Relaxed crystal structures

Mn3GaN (R-3m), relaxed in revTPSS:
{"group": "R-3m", "cell": {"a": 5.232, "c": 6.827}, "sites": [["Mn", "9d", 0.5, 0, 0.5], ["Ga", "3b", 0, 0, 0.5], ["N", "3a", 0, 0, 0]]}

Gd3AlC (Pm-3m), relaxed in r2SCAN:
{"group": "Pm-3m", "cell": {"a": 4.944}, "sites": [["Gd", "3c", 0, 0.5, 0.5], ["Al", "1a", 0, 0, 0], ["C", "1b", 0.5, 0.5, 0.5]]}

Co3InN (Pm-3m), relaxed in r2SCAN:
{"group": "Pm-3m", "cell": {"a": 3.821}, "sites": [["Co", "3c", 0, 0.5, 0.5], ["In", "1a", 0, 0, 0], ["N", "1b", 0.5, 0.5, 0.5]]}

KNiF3 (Pm-3m), relaxed in r2SCAN:
{"group": "Pm-3m", "cell": {"a": 4.008}, "sites": [["K", "1a", 0, 0, 0], ["Ni", "1b", 0.5, 0.5, 0.5], ["F", "3c", 0, 0.5, 0.5]]}

Co3ZnC (Pm-3m), relaxed in r2SCAN:
{"group": "Pm-3m", "cell": {"a": 3.722}, "sites": [["Zn", "1a", 0, 0, 0], ["Co", "3c", 0, 0.5, 0.5], ["C", "1b", 0.5, 0.5, 0.5]]}
